Relaxed structures from a DFT study of the reaction Si-N + HBr → Si-Br + H-N of one molecule with one Si-N bond in hydrogenated amorphous silicon nitride (SiN:H) with 20% H (modelled as Si44N62H26)

They can include metastable forms, forms that only their symmetry keeps from distorting, and reference structures, such as a clean host or a free molecule. Many lattices were held, and may come from another functional. Learned potentials proposed many of the starting structures, and made any amorphous part.

A cell of the film after the gas was taken out (26 H, 62 N and 44 Si atoms), relaxed in r2SCAN+rVV10:
132
Lattice="11.0568 -0.1076 -0.2274 -0.1073 10.9765 0.3192 -0.229 0.3193 11.3428" pbc="T T T"
Si 3.024 9.1 0.381
H 2.928 6.749 0.514
N 1.805 1.227 0.583
N 5.542 1.516 0.793
N 3.562 7.491 0.828
N 4.354 10.06 0.82
Si 4.717 2.998 1.004
N 6.076 4.107 1.046
N 8.617 0.896 1.063
N 8.866 4.007 1.089
Si 0.709 10.854 1.249
H 1.277 4.484 1.289
N 0.762 3.617 1.454
N 1.787 9.528 1.519
Si 6.96 0.965 1.612
Si 1.91 2.374 1.836
H 10.118 8.822 1.898
Si 10.334 3.926 1.97
N 3.398 3.207 2.071
Si 7.443 3.722 2.103
N 10.733 8.048 2.132
N 10.958 0.138 2.179
H 6.591 6.443 2.329
H 5.079 5.242 2.401
N 6.567 10.344 2.37
Si 9.54 1.05 2.548
Si 3.85 7.172 2.55
Si 4.912 9.991 2.489
H 7.315 9.688 2.552
N 10.652 5.368 2.813
Si 1.276 8.594 2.843
N 7.06 2.14 2.87
N 4.28 5.569 2.956
N 9.926 2.684 3.113
Si 10.142 6.941 3.234
N 2.273 7.254 3.151
N 4.883 8.409 3.245
N 4.464 0.227 3.257
N 1.96 1.493 3.33
Si 3.448 4.183 3.523
N 7.85 4.59 3.542
Si 7.24 6.177 3.627
N 8.553 7.303 3.702
Si 0.934 0.201 3.802
N 8.766 0.37 3.968
Si 3.493 1.386 4.07
H 2.251 7.032 4.142
N 1.271 9.512 4.318
H 5.029 11.013 4.343
Si 9.121 3.6 4.366
N 1.953 4.508 4.407
Si 7.389 1.421 4.454
N 4.243 2.983 4.539
Si 0.454 5.344 4.537
N 0.237 7.029 4.919
Si 5.636 8.24 4.86
N 6.136 6.594 4.954
H 1.891 3.726 5.069
N 10.306 4.45 5.294
Si 8.54 7.964 5.305
N 0.308 0.461 5.424
N 8.183 2.612 5.386
N 7.138 8.991 5.42
N 9.907 8.973 5.528
N 3.138 0.64 5.582
N 6.156 0.61 5.562
Si 9.638 10.681 5.574
Si 0.513 8.595 5.655
H 3.606 8.948 5.782
Si 4.719 3.701 6.079
H 3.809 4.848 6.147
N 4.582 8.83 6.064
N 8.422 6.502 6.283
Si 4.572 0.88 6.54
N 6.293 4.348 6.472
Si 6.739 6.049 6.52
Si 9.662 5.351 6.627
Si 7.028 10.267 6.579
Si 1.599 11 6.737
Si 7.582 3.274 6.843
N 8.627 10.852 6.946
N 1.435 9.184 7.122
N 4.461 2.449 7.262
N 8.763 4.258 7.587
H 0.811 5.636 7.636
N -0.096 6.081 7.752
Si 4.737 9.185 7.767
N 1.659 0.813 7.94
Si 8.804 0.937 7.947
H 10.061 1.724 7.911
N 7.361 1.927 7.857
H 3.923 5.513 7.87
N 6.224 6.78 8.049
N 6.414 9.706 8.075
N 4.023 10.708 8.079
H 9.343 3.736 8.238
H 0.753 1.052 8.334
N 3.705 8.02 8.549
H 9.229 8.317 8.632
Si 4.578 6.544 8.672
Si 2.014 8.552 8.764
Si 4.106 2.854 8.925
H 2.992 3.818 8.97
N 9.07 7.389 9.033
Si 10.532 6.482 9.107
Si 2.824 11.191 9.225
Si 6.798 2.24 9.442
Si 7.404 7.101 9.401
N 5.594 3.467 9.598
N 0.903 7.531 9.677
Si 6.981 10.189 9.688
N 8.548 11.106 9.8
N 3.631 1.436 9.857
N 6.233 0.599 10.017
N 2.333 9.767 10.062
N 8.192 2.86 10.233
N 10.166 5.162 10.193
N 7.394 5.604 10.304
N 4.668 6.011 10.293
N 6.89 8.564 10.322
H 0.837 7.954 10.606
Si 8.646 4.501 10.724
H -0.092 4.694 10.691
Si 5.874 4.873 10.663
Si 8.945 1.387 10.78
H 10.372 1.724 10.769
Si 4.797 0.746 10.947
H 1.775 1.845 10.975
H 4.44 6.727 10.997
H 3.758 3.625 11.113
H 7.003 8.431 11.329
H 10.614 10.609 11.311
